Relaxed surfaces of SnTa4O11 (P6322)

Miller indices refer to the conventional cell with roughly a = 6.2 Å, c = 12.4 Å. A slab's termination, or an adsorbate's site, needn't be the most stable one. Unless it was free, the lattice is the bulk crystal's, which may come from another functional.

A (11-20) slab (88 O, 8 Sn and 32 Ta atoms), relaxed in r2SCAN:
128
Lattice="10.8237 0 0 0 12.3801 0 0 0 27.3613" pbc="T T F"
O 8.278 5.767 6.529
O 3.14 6.942 6.766
O 5.574 5.776 7.544
O 2.987 4.047 7.823
Ta 7.358 6.395 7.872
O 7.642 8.275 7.886
Ta 3.711 5.819 7.965
O 0.351 4.386 8.066
O 10.323 7.954 8.06
O 6.688 0.791 8.221
Sn 2.776 10.113 8.251
Sn 8.2 2.323 8.397
O 4.105 11.713 8.409
Ta 10.815 6.184 8.555
O 1.667 11.848 8.873
Ta 1.702 3.22 9.014
O 8.947 5.792 9.025
O 1.839 6.432 9.007
Ta 8.991 9.167 8.982
O 9.058 0.517 9.098
O 0.422 1.814 9.215
O 10.293 10.549 9.157
O 7.617 10.532 9.422
O 3.071 1.887 9.521
Ta 7.108 12.336 9.777
Ta 10.816 12.338 9.803
O 4.082 6.212 9.897
Ta 3.369 0.066 9.959
O 6.84 6.216 9.962
O 7.392 1.979 10.435
O 10.78 6.219 10.527
O 8.907 8.199 10.54
O 3.29 10.395 10.479
O 1.847 4.198 10.571
O 5.346 12.364 10.592
Ta 8.741 6.116 11.029
Ta 2.01 6.258 11.046
O 2.312 8.075 11.149
O 1.433 0.113 11.243
O 8.518 4.278 11.181
Ta 5.431 6.198 11.363
O 9.772 12.098 11.423
O 5.776 4.273 11.541
O 5.065 8.123 11.56
O 3.629 0.456 12.027
Ta 7.229 3.041 12.033
Ta 3.581 9.322 12.024
O 7.279 12.067 11.977
O 3.57 5.73 12.167
O 7.241 6.734 12.176
Sn 3.68 3.138 12.308
Sn 7.16 9.263 12.288
O 5.733 1.959 12.743
O 5.085 10.457 12.704
Ta 5.438 0.002 12.864
O 1.243 6.209 12.853
O 9.413 6.186 12.934
O 8.581 1.933 13.013
O 2.276 10.427 13.047
Ta 2.024 0.056 13.146
Ta 8.935 12.323 13.084
O 2.069 1.947 13.61
O 5.465 6.144 13.58
O 8.74 10.474 13.625
O 0.053 0.052 13.698
O 7.481 4.249 13.668
O 3.328 8.102 13.653
Ta 7.436 6.14 14.132
Ta 3.523 6.253 14.194
O 7.688 8.149 14.231
O 4.001 0.01 14.345
O 3.169 4.263 14.265
Ta 0.026 6.194 14.414
O 6.655 12.367 14.426
O 0.321 4.237 14.535
O 10.497 8.119 14.574
Sn 9.092 3.058 14.97
Sn 1.748 9.313 14.99
O 8.982 0.466 15.111
O 1.829 11.842 15.102
Ta 1.817 3.155 15.245
O 9.041 5.74 15.251
O 1.867 6.51 15.302
Ta 8.993 9.254 15.254
O 0.364 1.923 15.737
O 10.477 10.454 15.718
O 4.36 6.478 15.855
Ta 0.019 12.379 15.915
O 6.845 6.083 16.036
O 3.106 1.918 16.097
O 7.724 10.501 16.129
Ta 3.329 0.081 16.249
Ta 7.422 12.319 16.232
O 7.258 1.998 16.708
O 10.758 6.212 16.686
O 3.495 10.377 16.738
O 1.98 4.218 16.843
O 8.702 8.181 16.799
O 5.368 12.358 16.752
Ta 8.781 6.13 17.319
O 1.428 12.36 17.316
O 9.494 12.364 17.381
Ta 1.696 6.24 17.501
Ta 5.405 6.238 17.475
O 8.483 4.309 17.757
O 2.205 8.045 17.857
O 5.834 4.382 18.064
O 4.881 8.028 18.121
O 3.646 5.679 18.181
O 3.535 0.405 18.253
Ta 7.114 2.976 18.264
Ta 3.579 9.409 18.296
O 7.251 12.144 18.272
O 7.079 6.728 18.405
Ta 5.403 0.012 18.723
Sn 2.788 3.873 18.881
O 9.517 6.863 18.869
Sn 8.188 8.463 19.027
O 1.276 5.405 19.057
O 5.763 1.81 19.212
O 4.911 10.622 19.218
Ta 9.123 0.377 19.313
O 2.23 10.301 19.393
Ta 1.946 12.181 19.406
O 8.399 2.149 19.456
O 0.162 0.42 19.734
O 8.552 11.634 20.512
O 2.866 0.429 20.749

A (11-20) slab (88 O, 8 Sn and 32 Ta atoms), relaxed in r2SCAN with the first 58 atoms held:
128
Lattice="10.8237 0 0 0 12.3801 0 0 0 28.9911" pbc="T T F"
Ta 3.478 6.19 11.817
Ta 7.346 6.19 11.817
O 3.058 4.276 11.944
O 7.766 8.104 11.944
Ta 0 6.19 12.042
O 4.085 0 12.167
O 6.738 0 12.167
O 0.32 4.276 12.342
O 10.504 8.104 12.342
O 9.02 0.405 12.933
Ta 1.804 3.095 12.933
Sn 9.02 3.095 12.933
O 9.02 5.785 12.933
O 1.804 6.595 12.933
Sn 1.804 9.285 12.933
Ta 9.02 9.285 12.933
O 1.804 11.975 12.933
O 0.32 1.914 13.525
O 10.504 10.466 13.525
O 4.085 6.19 13.699
O 6.738 6.19 13.699
Ta 0 0 13.824
O 3.058 1.914 13.923
O 7.766 10.466 13.923
Ta 3.478 0 14.05
Ta 7.346 0 14.05
O 5.412 0 14.465
O 7.446 1.914 14.477
O 2.034 4.276 14.514
O 0 6.19 14.526
O 8.79 8.104 14.514
O 3.378 10.466 14.477
Ta 1.934 6.19 14.941
Ta 8.889 6.19 14.941
O 8.47 4.276 15.069
O 2.354 8.104 15.069
Ta 5.412 6.19 15.167
O 1.326 0 15.292
O 9.497 0 15.292
O 5.732 4.276 15.466
O 5.092 8.104 15.466
O 3.608 0.405 16.058
Sn 3.608 3.095 16.058
Ta 7.216 3.095 16.058
O 3.608 5.785 16.058
O 7.216 6.595 16.058
Ta 3.608 9.285 16.058
Sn 7.216 9.285 16.058
O 7.216 11.975 16.058
O 5.732 1.914 16.649
O 5.092 10.466 16.649
O 1.326 6.19 16.824
O 9.497 6.19 16.824
Ta 5.412 0 16.949
O 8.47 1.914 17.047
O 2.354 10.466 17.047
Ta 1.934 0 17.175
Ta 8.889 0 17.175
O 3.81 6.175 7.531
O 7.013 6.205 7.531
O 0 6.19 8.21
O 1.991 4.331 8.511
Ta 5.412 6.19 8.506
O 8.833 8.049 8.511
Ta 1.926 6.145 8.69
Ta 8.898 6.235 8.69
O 8.395 4.17 8.788
O 2.428 8.21 8.788
O 5.684 4.296 9.119
O 5.14 8.084 9.119
Sn 3.497 3.381 9.683
Sn 7.327 8.999 9.683
O 3.485 0.389 9.797
O 7.338 11.991 9.797
Ta 7.204 3.257 9.863
O 3.668 5.803 9.895
O 7.156 6.577 9.895
Ta 3.62 9.123 9.863
O 5.866 1.75 9.97
O 4.958 10.63 9.97
Ta 5.412 0 10.61
O 8.5 1.908 10.612
O 9.474 6.101 10.585
O 1.35 6.279 10.585
O 2.324 10.472 10.612
O 0 0 10.742
Ta 2.048 0.011 10.953
Ta 8.775 12.37 10.953
O 1.961 1.915 11.398
O 8.862 10.465 11.398
O 7.332 4.193 11.477
O 3.492 8.188 11.477
O 5.412 6.19 11.61
O 0 0 17.381
O 1.92 1.997 17.514
O 8.904 10.383 17.514
O 7.373 4.275 17.594
O 3.451 8.105 17.594
Ta 3.363 6.201 18.039
Ta 7.46 6.18 18.039
O 5.412 6.19 18.249
O 4.062 0.089 18.406
O 3.088 4.282 18.379
Ta 0 6.19 18.381
O 7.736 8.098 18.379
O 6.762 12.291 18.406
O 0.454 4.44 19.021
O 10.37 7.94 19.021
O 9.08 0.387 19.096
Ta 1.792 2.933 19.128
Ta 9.032 9.447 19.128
O 1.744 11.993 19.096
O 8.897 5.801 19.194
O 1.927 6.579 19.194
Sn 8.909 2.809 19.308
Sn 1.915 9.571 19.308
O 0.272 1.894 19.872
O 10.552 10.486 19.872
O 2.984 2.02 20.203
O 7.84 10.36 20.203
Ta 7.338 0.045 20.301
Ta 3.486 12.335 20.301
Ta 0 0 20.485
O 7.403 1.859 20.48
O 3.421 10.521 20.48
O 5.412 0 20.781
O 9.222 0.015 21.46
O 1.602 12.365 21.46

A (10-10) slab (44 O, 4 Sn and 16 Ta atoms), relaxed in r2SCAN:
64
Lattice="6.2491 0 0 0 12.3801 0 0 0 25.0195" pbc="T T F"
O 5.037 1.913 7.392
O 1.212 4.277 7.392
O 1.887 7.809 7.42
O 4.362 10.761 7.42
O 5.986 6.471 8.008
Sn 0 9.285 7.974
O 0.263 12.099 8.008
Ta 4.507 0.04 8.081
Ta 1.742 6.15 8.081
Ta 0 3.095 8.231
O 2.676 0.229 8.647
O 3.574 5.961 8.647
O 0.872 2.02 9.438
O 5.377 4.17 9.438
Ta 5.15 6.198 9.683
Ta 1.1 12.372 9.683
O 4.896 0.047 9.927
O 1.353 6.143 9.927
O 5.519 8.15 10.004
O 0.73 10.42 10.004
O 3.73 6.243 11.295
O 2.519 12.327 11.295
O 0.21 0.482 11.535
O 6.039 5.708 11.535
Ta 0 9.285 11.484
O 1.552 8.125 11.754
O 4.697 10.445 11.754
Ta 4.47 0.041 11.898
Sn 0 3.095 11.895
Ta 1.779 6.149 11.898
O 4.15 1.937 12.26
O 2.099 4.253 12.26
O 5.223 8.127 12.76
O 1.026 10.443 12.76
Ta 4.904 6.231 13.122
Sn 3.125 9.285 13.125
Ta 1.345 12.339 13.122
O 1.572 1.935 13.265
O 4.677 4.255 13.265
Ta 3.125 3.095 13.536
O 2.915 6.672 13.485
O 3.334 11.898 13.485
O 5.644 0.053 13.724
O 0.605 6.137 13.724
O 3.854 1.96 15.015
O 2.395 4.23 15.015
O 4.477 6.237 15.093
O 1.772 12.333 15.093
Ta 4.224 0.008 15.337
Ta 2.025 6.182 15.337
O 2.253 8.21 15.582
O 3.996 10.36 15.582
O 0.449 6.419 16.373
O 5.8 12.151 16.373
Ta 3.125 9.285 16.789
Ta 4.866 6.23 16.938
Ta 1.383 12.34 16.938
O 3.387 0.281 17.011
Sn 3.125 3.095 17.046
O 2.862 5.909 17.011
O 1.238 1.619 17.599
O 5.011 4.571 17.599
O 4.337 8.103 17.627
O 1.912 10.467 17.627

A (11-22) slab (88 O, 8 Sn and 32 Ta atoms), relaxed in r2SCAN with the first 52 atoms held:
128
Lattice="10.8237 0 0 0 13.8678 0 0 0 26.4224" pbc="T T F"
O 4.085 0.957 11.105
O 6.738 0.957 11.105
Ta 5.412 7.834 11.217
Ta 1.934 7.733 11.419
Ta 8.889 7.733 11.419
O 8.47 12.499 11.465
O 0 0.584 11.844
Sn 1.804 4.065 11.817
Ta 9.02 4.065 11.817
O 0 7.546 11.789
O 5.732 9.678 11.812
Sn 3.608 10.999 11.817
Ta 7.216 10.999 11.817
O 5.732 12.32 11.821
Ta 1.934 0.397 12.214
Ta 8.889 0.397 12.214
O 8.47 9.499 12.168
Ta 5.412 0.296 12.416
O 4.085 7.173 12.528
O 6.738 7.173 12.528
O 8.79 2.298 12.696
O 2.034 9.249 12.663
O 10.504 4.853 12.877
O 1.804 6.466 13.029
O 3.608 13.4 13.029
O 2.354 2.049 13.191
O 7.766 4.673 13.232
O 7.216 0.256 13.394
O 9.02 7.19 13.394
O 5.092 1.869 13.546
O 3.378 4.424 13.727
O 7.446 11.341 13.76
O 1.326 13.417 13.895
O 9.497 13.417 13.895
Ta 0 6.426 14.007
Ta 3.478 6.325 14.208
Ta 7.346 6.325 14.208
O 3.058 11.091 14.255
Ta 3.608 2.657 14.606
Sn 7.216 2.657 14.606
O 5.412 6.138 14.578
O 0.32 8.27 14.602
Ta 1.804 9.591 14.606
Sn 9.02 9.591 14.606
O 0.32 10.912 14.61
O 5.412 13.044 14.633
O 3.058 8.091 14.957
Ta 3.478 12.857 15.004
Ta 7.346 12.857 15.004
Ta 0 12.755 15.205
O 1.326 5.765 15.317
O 9.497 5.765 15.317
O 1.535 9.304 7.353
O 5.015 5.245 7.601
O 7.179 7.647 7.621
O 9.183 9.724 7.564
Sn 7.033 5.614 7.842
O 7.548 0.76 8.115
O 9.752 2.598 8.127
O 3.099 7.2 8.132
O 5.016 9.31 8.247
O 1.745 2.333 8.395
Ta 0.097 9.546 8.488
O 3.108 0.07 8.615
Ta 3.266 9.087 8.561
Ta 7.737 9.1 8.668
O 0.32 0.001 8.824
Sn 8.911 13.14 8.772
O 2.898 11.062 8.882
O 0.283 11.304 8.923
O 5.309 2.128 9.045
Ta 3.823 5.636 8.98
Ta 1.837 12.639 9.117
Ta 0.05 1.992 9.317
Ta 3.362 1.87 9.411
Ta 7.137 1.894 9.506
O 3.414 3.863 9.589
O 9.45 8.523 9.627
O 7.341 10.594 9.834
O 1.285 8.782 9.853
O 5.203 6.288 10.057
O 9.05 0.967 10.189
O 7.175 8.005 10.248
O 7.817 3.494 10.334
O 2.395 6.179 10.439
O 3.66 8.629 10.48
O 1.86 1.727 10.707
O 10.555 3.382 10.726
O 8.786 5.888 11.028
O 2 12.691 10.961
O 3.374 0.834 15.395
O 7.412 7.899 15.461
O 5.143 3.34 15.696
O 7.272 4.995 15.716
O 9.072 11.961 15.942
O 7.807 0.543 15.983
O 2.405 3.228 16.088
O 3.638 5.756 16.234
O 1.763 12.584 16.174
O 10.615 0.434 16.365
O 1.929 9.996 16.589
O 6.697 11.807 16.569
O 8.826 2.859 16.833
O 4.038 12.067 16.795
Ta 1.726 4.828 16.916
Ta 8.774 4.852 17.011
Ta 5.462 4.73 17.106
Ta 7.249 7.951 17.306
Ta 9.235 1.086 17.442
O 10.72 4.594 17.377
O 5.695 9.286 17.499
O 8.31 9.528 17.54
O 5.732 6.721 17.598
Sn 3.499 7.45 17.651
O 8.52 6.652 17.807
Ta 2.325 11.49 17.754
Ta 5.509 11.044 17.935
Ta 8.678 11.503 17.861
O 7.156 4.389 18.027
O 10.428 11.279 18.175
O 4.34 4.124 18.296
O 2.136 5.962 18.307
O 8.511 13.39 18.291
Sn 1.621 1.108 18.581
O 10.426 1.477 18.821
O 1.768 12.943 18.802
O 3.771 10.866 18.859
O 6.946 11.286 19.069

A (11-23) slab (110 O, 10 Sn and 40 Ta atoms), relaxed in r2SCAN with the first 61 atoms held:
160
Lattice="10.8237 0 0 5.4119 15.5284 0 0 0 27.8855" pbc="T T F"
Ta 5.412 15.343 11.617
Ta 3.608 3.63 11.705
Sn 7.216 3.63 11.705
Ta 10.824 7.446 11.792
Ta 3.478 7.31 11.972
Ta 7.346 7.31 11.972
O 14.432 14.482 12.083
O 3.378 1.735 12.252
O 5.412 7.059 12.303
O 7.446 12.325 12.432
O 7.216 15.128 12.572
O 7.766 1.4 12.694
O 11.144 9.153 12.709
O 5.092 4.215 12.889
O 13.882 11.99 12.874
O 9.497 14.343 12.938
O 12.15 14.343 12.938
O 10.504 1.16 13.011
O 9.497 6.56 12.962
O 12.15 6.56 12.962
O 13.882 8.913 13.026
Sn 9.02 10.451 12.95
Ta 12.628 10.451 12.95
O 2.354 3.975 13.206
O 11.144 11.75 13.191
O 7.216 5.775 13.328
O 7.446 8.578 13.468
O 8.79 3.64 13.648
O 5.412 13.844 13.597
O 3.608 6.421 13.817
Ta 7.346 13.593 13.928
Ta 14.301 13.593 13.928
Ta 10.824 13.457 14.108
Sn 1.804 1.744 14.196
Ta 9.02 1.744 14.196
Ta 5.412 5.56 14.283
Ta 1.934 5.424 14.463
Ta 8.889 5.424 14.463
O 9.02 12.596 14.574
O 14.202 15.377 14.743
O 10.824 5.173 14.794
O 12.857 10.439 14.923
O 12.628 13.242 15.063
O 5.732 7.267 15.2
O 7.766 15.042 15.185
O 10.504 2.329 15.38
Sn 3.608 8.565 15.441
Ta 7.216 8.565 15.441
O 8.47 10.104 15.365
O 6.738 12.457 15.429
O 14.909 12.457 15.429
O 4.085 4.674 15.453
O 6.738 4.674 15.453
O 8.47 7.027 15.517
O 10.504 14.802 15.502
O 7.766 2.088 15.697
O 5.732 9.864 15.682
O 1.804 3.889 15.819
O 12.857 6.692 15.959
O 3.378 1.754 16.139
O 10.824 11.957 16.088
O 12.704 13.816 6.99
O 8.702 0.869 7.62
O 1.875 0.251 7.817
O 5.646 0.535 7.84
O 6.282 3.355 7.829
O 10.469 5.534 7.797
Sn 8.519 14.155 7.877
O 3.498 2.66 7.994
Ta 12.673 15.162 8.073
O 12.662 7.823 8.232
Sn 12.464 5.742 8.344
O 7.013 9.637 8.329
O 7.099 12.683 8.519
O 10.995 2.339 8.641
O 8.521 7.382 8.614
O 3.755 9.969 8.567
Ta 5.258 2.279 8.733
Ta 2.06 1.75 8.933
Ta 9.189 2 9.033
Ta 9.222 5.718 9.154
O 10.526 9.382 9.191
O 8.727 3.842 9.261
Ta 8.737 9.157 9.431
Ta 5.504 9.545 9.417
Ta 13.11 9.117 9.473
O 3.719 0.858 9.685
O 7.258 1.505 9.871
O 12.927 14.365 9.852
O 2.354 3.244 10.33
O 4.02 8.358 10.32
O 8.392 10.86 10.338
Ta 7.239 12.439 10.334
O 8.525 13.874 10.338
O 10.617 6.13 10.358
O 5.614 11.06 10.416
O 1.401 0.656 10.528
O 9.614 0.839 10.467
O 5.138 3.21 10.501
O 6.696 8.492 10.561
Sn 14.405 12.573 10.569
O 5.624 13.618 10.735
O 7.852 5.911 10.763
O 12.572 7.804 10.88
O 12.814 10.434 10.948
O 9.077 8.321 11.217
O 5.426 0.192 11.287
O 3.354 5.586 11.254
Ta 3.451 0.008 11.405
Ta 7.233 0.05 11.412
O 9.025 4.549 16.35
Ta 8.857 11.801 16.401
Ta 12.769 11.753 16.435
Ta 5.413 11.632 16.545
Ta 8.996 15.354 16.674
Ta 10.814 3.645 16.761
Sn 12.464 15.402 16.777
Ta 3.408 3.532 16.995
Ta 7.257 3.456 17.05
O 8.774 13.479 17.195
O 5.362 3.18 17.377
O 14.536 10.665 17.354
O 7.242 8.52 17.521
O 7.166 11.248 17.533
O 13.225 13.14 17.632
O 1.469 2.825 17.847
O 11.124 5.33 17.81
Ta 12.645 6.581 17.785
O 12.071 10.475 17.771
O 2.089 0.153 17.917
O 5.075 0.222 17.924
O 5.105 12.928 17.934
O 9.644 2.774 18.007
O 3.066 5.231 17.995
Sn 8.811 6.229 17.989
O 11.041 7.879 17.953
O 9.461 10.714 18.049
O 7.246 1.839 18.418
O 7.459 4.716 18.388
O 2.839 8.087 18.353
Ta 7.77 9.84 18.775
O 3.535 2.895 18.919
Ta 10.811 9.436 18.857
Ta 13.784 9.967 19.149
Ta 2.018 1.458 19.198
Ta 5.171 1.812 19.234
Ta 14.631 13.262 19.268
Ta 9.135 1.528 19.47
O 14.208 15.1 19.501
O 13.519 11.779 19.739
O 9.178 8.945 19.751
O 11.095 1.282 19.866
O 3.555 0.836 20.088
O 12.145 9.46 20.157
O 6.826 10.452 20.182
O 4.323 9.704 20.299
O 4.927 12.789 20.651
O 5.849 2.164 20.769
O 8.734 2.343 20.914
Sn 5.408 10.989 21.629

A (11-21) slab (88 O, 8 Sn and 32 Ta atoms), relaxed in r2SCAN with the first 52 atoms held:
128
Lattice="10.8237 0 0 5.4119 12.7683 0 0 0 27.8955" pbc="T T F"
O 5.732 2.761 11.725
Ta 8.889 4.746 11.684
Ta 12.758 4.746 11.684
O 8.79 6.706 11.738
O 7.766 9.141 11.743
Ta 5.412 4.691 11.903
Sn 3.608 1.472 12.009
Ta 7.216 1.472 12.009
Ta 10.824 11.021 12.116
O 5.732 0.182 12.294
O 13.178 6.571 12.276
O 14.202 9.005 12.28
Ta 7.346 10.966 12.335
Ta 14.301 10.966 12.335
O 8.47 0.085 12.679
O 3.608 4.08 12.667
O 5.092 6.473 12.662
O 5.412 10.864 12.737
O 7.216 4.865 12.866
O 7.446 12.717 13.217
O 9.497 4.285 13.509
O 12.15 4.285 13.509
Ta 3.608 7.474 13.524
Sn 7.216 7.474 13.524
O 9.497 10.662 13.539
O 12.15 10.662 13.539
O 7.446 2.23 13.831
O 7.216 10.082 14.182
O 5.412 4.083 14.311
O 3.058 2.094 14.368
O 5.092 8.474 14.386
O 14.432 10.867 14.38
Ta 3.478 3.981 14.713
Ta 7.346 3.981 14.713
O 11.144 1.997 14.754
O 3.378 5.942 14.768
O 13.178 8.376 14.772
Ta 10.824 3.926 14.932
Ta 1.804 0.707 15.039
Sn 9.02 0.707 15.039
Ta 5.412 10.256 15.145
O 7.766 5.806 15.305
O 8.79 8.241 15.31
O 5.732 12.186 15.323
Ta 8.889 10.201 15.364
Ta 12.758 10.201 15.364
O 9.02 3.315 15.697
O 10.504 5.709 15.691
O 8.47 12.088 15.709
O 10.824 10.1 15.766
O 1.804 4.101 15.895
O 12.857 11.953 16.247
O 9.754 5.826 7.129
O 12.641 5.92 7.55
O 7.554 4.084 7.676
O 7.077 11.642 8.093
O 5.323 5.696 8.17
O 14.646 12.079 8.164
O 3.117 3.601 8.299
O 11.169 3.589 8.444
Ta 10.919 5.619 8.405
Sn 8.984 2.844 8.632
Ta 7.115 5.533 8.701
Ta 3.4 5.705 8.702
O 12.745 10.043 8.724
O 10.624 11.881 9.027
Ta 1.896 2.5 9.073
O 7.792 7.291 9.133
O 3.477 7.479 9.094
Ta 5.562 12.066 9.084
O 11.169 1.094 9.156
O 2.992 0.91 9.281
O 8.739 9.806 9.295
Ta 8.833 11.713 9.291
Ta 13.152 11.703 9.327
O 10.509 7.319 9.448
O 9.114 4.84 9.622
O 12.591 5.498 9.923
Sn 12.666 8.367 10.129
O 7.379 0.679 10.237
Ta 9.014 8.196 10.31
O 4.114 5.001 10.516
O 6.748 4.999 10.496
O 14.88 11.367 10.461
O 6.696 11.59 10.625
O 2.023 2.891 10.899
O 12.617 10.967 11.163
O 10.433 9.369 11.289
O 9.054 11.689 11.276
O 8.434 2.868 11.38
O 10.823 4.739 11.503
Sn 12.532 6.906 16.411
O 6.741 3.359 16.542
Ta 9.02 6.759 16.547
O 4.05 3.505 16.618
O 6.726 9.91 16.59
O 14.894 9.93 16.607
O 1.983 1.49 16.929
O 12.674 9.172 17.119
O 10.505 7.664 17.464
O 9.044 10.096 17.461
Ta 2.252 3.229 17.621
Ta 8.909 3.16 17.658
O 8.521 1.268 17.75
O 10.767 3.152 17.803
O 8.76 5.163 17.818
O 7.749 7.534 17.956
Ta 12.669 12.508 18.022
Ta 5.621 3.119 18.066
O 5.922 1.267 18.272
Sn 8.909 12.151 18.308
Ta 7.146 9.418 18.355
Ta 14.208 9.378 18.406
O 12.793 4.927 18.543
O 3.547 7.381 18.463
Ta 10.87 9.329 18.52
O 11.165 11.36 18.485
O 5.512 5.09 18.659
O 13.896 11.348 18.812
O 3.761 3.122 18.922
O 5.331 9.258 18.889
O 7.402 3.384 19.024
Ta 3.664 5.624 19.19
O 7.482 10.939 19.32
Sn 7.477 5.688 19.463
O 12.579 9.141 19.482
O 9.685 9.028 19.777
O 3.649 5.782 20.901

A (21-30) slab (110 O, 10 Sn and 40 Ta atoms), relaxed in r2SCAN with the first 68 atoms held:
160
Lattice="12.3801 0 0 0 16.5335 0 0 0 26.8826" pbc="T T F"
Ta 0 6.664 11.248
O 1.914 10.104 11.251
O 8.104 8.791 11.541
Ta 6.19 12.232 11.544
O 8.104 12.603 11.777
O 6.19 2.628 11.897
O 1.914 3.679 11.922
O 6.19 6.796 11.937
O 4.276 11.974 11.898
Ta 6.19 8.774 11.979
O 4.276 9.21 12.025
Ta 0 3.291 12.127
O 0.405 14.172 12.078
Sn 3.095 14.172 12.078
O 5.785 14.172 12.078
Ta 9.285 14.172 12.078
O 4.276 4.797 12.31
O 6.19 0.023 12.398
O 0 8.244 12.439
O 10.466 3.47 12.527
Ta 6.19 4.975 12.71
Ta 3.095 10.629 12.759
O 6.595 10.629 12.759
Sn 9.285 10.629 12.759
O 11.975 10.629 12.759
O 10.466 15.59 12.812
O 0 1.47 12.9
O 8.104 4.587 12.915
O 0 5.639 12.94
O 10.466 12.826 12.939
Ta 0 16.026 12.858
O 1.914 12.198 13.06
Ta 0 12.569 13.294
O 1.914 16.009 13.296
Ta 6.19 1.603 13.589
O 8.104 14.696 13.586
O 8.104 1.974 13.823
O 4.276 1.345 13.944
O 6.19 8.533 13.943
O 1.914 9.584 13.968
O 6.19 12.701 13.983
Ta 6.19 14.679 14.025
O 0.405 3.543 14.123
Sn 3.095 3.543 14.123
O 5.785 3.543 14.123
Ta 9.285 3.543 14.123
O 4.276 15.115 14.07
Ta 0 9.196 14.172
O 6.19 5.928 14.444
O 4.276 10.702 14.355
O 0 14.148 14.484
O 10.466 9.375 14.573
Ta 3.095 0 14.805
O 6.595 0 14.805
Sn 9.285 0 14.805
O 11.975 0 14.805
Ta 6.19 10.88 14.756
O 10.466 4.961 14.858
Ta 0 5.397 14.903
O 0 7.375 14.945
O 10.466 2.198 14.984
O 8.104 10.492 14.96
O 0 11.543 14.985
O 1.914 1.569 15.105
Ta 0 1.94 15.339
O 1.914 5.381 15.342
O 8.104 4.067 15.632
Ta 6.19 7.508 15.635
O 7.79 13.53 7.278
O 4.302 14.017 7.639
O 6.133 11.341 7.731
O 6.147 7.604 7.858
Ta 6.115 13.199 7.968
O 11.439 0.77 8.262
Sn 8.698 15.153 8.332
O 6.19 4.503 8.417
O 4.254 9.566 8.438
O 12.291 14.28 8.387
O 2.079 16.504 8.518
Ta 6.074 9.523 8.644
O 8.195 9.228 8.744
O 6.596 15.238 8.688
Ta 3.112 14.96 8.807
Ta 6.182 6.226 9.173
Ta 0.395 0.726 9.355
O 8.057 6.667 9.639
O 8.084 2.832 9.654
O 4.272 6.062 9.763
O 6.104 13.035 9.814
O 6.095 1.005 9.894
Ta 6.343 3.027 9.892
O 4.034 3.334 9.881
Sn 3.304 8.34 9.924
O 2.075 13.872 9.863
O 0.345 8.298 9.974
Ta 9.089 8.273 10.047
Ta 12.255 13.719 10.045
O 5.713 8.194 10.12
O 12.338 11.793 10.247
O 4.264 15.449 10.156
O 0.241 2.245 10.427
O 6.246 10.53 10.398
O 10.404 13.971 10.467
Sn 9.586 4.637 10.618
O 10.533 6.937 10.584
O 10.456 9.649 10.583
Ta 6.242 15.822 10.555
O 11.85 4.724 10.746
O 1.733 6.074 10.684
Ta 3.228 4.709 10.756
O 6.526 4.779 10.774
O 8.107 15.266 10.842
O 0.007 16.058 10.767
Ta 0.001 9.889 10.896
Ta 6.191 4.282 15.986
O 1.917 15.44 16.041
O 0.336 9.392 16.109
O 5.66 9.448 16.137
Ta 9.418 9.462 16.127
O 6.197 14.647 16.115
O 7.923 8.097 16.199
O 4.266 4.523 16.3
O 4.343 7.234 16.299
Sn 3.396 9.534 16.264
Ta 0.052 14.883 16.328
O 4.214 0.201 16.415
O 0.056 3.642 16.485
O 6.431 11.927 16.456
O 6.148 2.379 16.636
O 10.454 15.256 16.727
Ta 6.065 0.452 16.837
Ta 2.899 5.898 16.835
O 11.903 5.978 16.762
O 6.535 5.873 16.909
O 8.265 0.299 17.019
Sn 9.494 5.832 16.959
O 10.224 10.837 17.002
Ta 0.153 11.144 16.99
O 12.285 13.166 16.989
O 12.294 1.137 17.068
O 10.462 8.109 17.119
O 1.867 7.505 17.244
O 1.894 11.34 17.229
Ta 6.585 13.446 17.528
Ta 12.372 7.945 17.71
O 2.005 4.943 18.139
Ta 9.302 15.745 18.076
Ta 12.264 4.648 18.239
O 0.406 15.467 18.195
O 10.444 4.606 18.444
O 8.269 14.201 18.364
O 0 9.668 18.465
O 6.101 16.425 18.496
O 5.249 13.402 18.621
Sn 2.508 15.552 18.55
Ta 12.305 0.972 18.915
O 12.337 6.567 19.024
O 10.492 0.154 19.244
O 12.323 2.831 19.152
O 1.6 0.641 19.605
